Relaxed structures: Cu(001) on PbF2(110) (fluorite structure)

The metal film is strained to fit the substrate, and the learned potential PET-MAD placed it. DFT then relaxed the substrate's upper half and the film's two nearest planes, with the rest of the film rigid.

The interface (48 Cu, 24 F and 12 Pb atoms), relaxed in r2SCAN+rVV10:
84
Lattice="4.1654 5.8907 0 -8.3307 5.8907 0 0 0 25.0974" pbc="T T F"
F -6.249 4.521 5.549
F -2.083 4.521 5.549
F 2.082 4.521 5.549
Pb -8.324 5.89 5.5
Pb -4.159 5.89 5.5
Pb 0.007 5.89 5.5
F -6.249 7.257 5.55
F -2.083 7.257 5.55
F 2.082 7.257 5.55
F 0 1.473 7.384
Pb -2.083 2.945 7.384
Pb 2.083 2.945 7.384
F -4.165 4.418 7.384
F 0 4.418 7.384
F -4.165 7.363 7.384
F 0 7.363 7.384
Pb -2.083 8.836 7.384
F -4.165 10.309 7.384
F -1.992 1.431 9.603
F -2.178 4.473 9.596
Pb -0.002 5.895 9.6
F -6.202 4.413 9.694
F 2.143 4.438 9.665
F -6.305 7.383 9.701
F -2.141 7.353 9.666
Pb -4.154 5.928 9.757
Pb 4.147 5.869 9.764
F -0.018 4.276 11.357
F 0.01 7.51 11.363
Pb -2.09 2.957 11.548
Pb 2.02 2.952 11.597
Pb -2.02 8.846 11.592
F -0.14 1.321 11.827
F -4.043 4.591 11.807
F -4.107 7.471 11.788
F -4.231 10.232 11.799
Cu -0.531 0.862 13.983
Cu -3.657 5.117 13.992
Cu -3.991 7.606 14.012
Cu -4.359 10.149 14.008
Cu -3.289 2.686 14.209
Cu -0.898 3.301 14.207
Cu 1.538 3.722 14.224
Cu -6.092 4.716 14.187
Cu -1.232 5.728 14.154
Cu 1.205 6.152 14.153
Cu -6.425 7.165 14.189
Cu -1.561 8.16 14.228
Cu -1.889 1.741 15.936
Cu 0.508 2.256 15.947
Cu -4.697 3.733 15.948
Cu -2.297 4.245 15.939
Cu 2.625 5.198 15.901
Cu -7.5 5.71 15.902
Cu -5.02 6.169 15.904
Cu -2.646 6.681 15.906
Cu -5.354 8.624 15.912
Cu -3 9.147 15.912
Cu 0.158 4.723 15.96
Cu -0.18 7.157 15.961
Cu -0.532 0.786 17.768
Cu -3.309 2.749 17.768
Cu -0.88 3.24 17.768
Cu 1.55 3.731 17.768
Cu -6.086 4.713 17.768
Cu -3.656 5.204 17.768
Cu -1.227 5.695 17.768
Cu 1.203 6.186 17.768
Cu -6.433 7.167 17.768
Cu -4.003 7.658 17.768
Cu -1.574 8.149 17.768
Cu -4.351 10.113 17.768
Cu -1.921 1.768 19.549
Cu 0.509 2.259 19.549
Cu -4.698 3.731 19.549
Cu -2.268 4.222 19.549
Cu 0.162 4.713 19.549
Cu 2.592 5.204 19.549
Cu -7.475 5.695 19.549
Cu -5.045 6.186 19.549
Cu -2.615 6.676 19.549
Cu -0.185 7.167 19.549
Cu -5.392 8.64 19.549
Cu -2.962 9.131 19.549

The substrate's slab alone (24 F and 12 Pb atoms), relaxed in r2SCAN+rVV10:
36
Lattice="4.1654 5.8907 0 -8.3307 5.8907 0 0 0 25.0974" pbc="T T F"
F -6.249 4.521 5.549
F -2.083 4.521 5.549
F 2.082 4.521 5.549
Pb -8.324 5.89 5.5
Pb -4.159 5.89 5.5
Pb 0.007 5.89 5.5
F -6.249 7.257 5.55
F -2.083 7.257 5.55
F 2.082 7.257 5.55
F 0 1.473 7.384
Pb -2.083 2.945 7.384
Pb 2.083 2.945 7.384
F -4.165 4.418 7.384
F 0 4.418 7.384
F -4.165 7.363 7.384
F 0 7.363 7.384
Pb -2.083 8.836 7.384
F -4.165 10.309 7.384
Pb 0.001 0.001 9.682
F -2.081 1.528 9.676
F -2.081 4.365 9.675
F 2.084 4.365 9.675
Pb -4.165 5.892 9.682
Pb 0.001 5.891 9.682
F -6.247 7.419 9.676
F -2.082 7.419 9.676
F -2.081 10.255 9.675
F 0.002 1.55 11.473
Pb -2.081 2.946 11.528
F -4.163 4.342 11.472
F 0.002 4.342 11.472
F -4.164 7.441 11.473
F 0.002 7.441 11.473
Pb -6.246 8.836 11.528
Pb -2.081 8.836 11.528
F -4.163 10.233 11.472

The strained film alone (48 Cu atoms), relaxed in r2SCAN+rVV10:
48
Lattice="4.1654 5.8907 0 -8.3307 5.8907 0 0 0 25.0974" pbc="T T F"
Cu -0.538 0.819 13.515
Cu -3.314 2.782 13.515
Cu -0.885 3.273 13.515
Cu 1.545 3.764 13.515
Cu -6.091 4.746 13.515
Cu -3.662 5.237 13.515
Cu -1.232 5.727 13.515
Cu 1.198 6.218 13.515
Cu -6.438 7.2 13.515
Cu -4.009 7.691 13.515
Cu -1.579 8.182 13.515
Cu -4.356 10.146 13.515
Cu -1.926 1.8 15.3
Cu 0.504 2.291 15.3
Cu -4.703 3.764 15.3
Cu -2.273 4.255 15.3
Cu 0.157 4.745 15.3
Cu 2.587 5.236 15.3
Cu -7.479 5.727 15.3
Cu -5.05 6.218 15.3
Cu -2.62 6.709 15.3
Cu -0.19 7.2 15.3
Cu -5.397 8.672 15.3
Cu -2.967 9.163 15.3
Cu -0.537 0.819 17.15
Cu -3.314 2.783 17.15
Cu -0.884 3.274 17.15
Cu 1.545 3.765 17.15
Cu -6.091 4.746 17.15
Cu -3.661 5.237 17.15
Cu -1.232 5.728 17.15
Cu 1.198 6.219 17.15
Cu -6.438 7.201 17.15
Cu -4.009 7.692 17.15
Cu -1.579 8.183 17.15
Cu -4.356 10.146 17.15
Cu -1.926 1.801 18.931
Cu 0.504 2.292 18.931
Cu -4.703 3.764 18.931
Cu -2.273 4.255 18.931
Cu 0.157 4.746 18.931
Cu 2.587 5.237 18.931
Cu -7.48 5.728 18.931
Cu -5.05 6.219 18.931
Cu -2.62 6.71 18.931
Cu -0.19 7.201 18.931
Cu -5.397 8.674 18.931
Cu -2.967 9.164 18.931
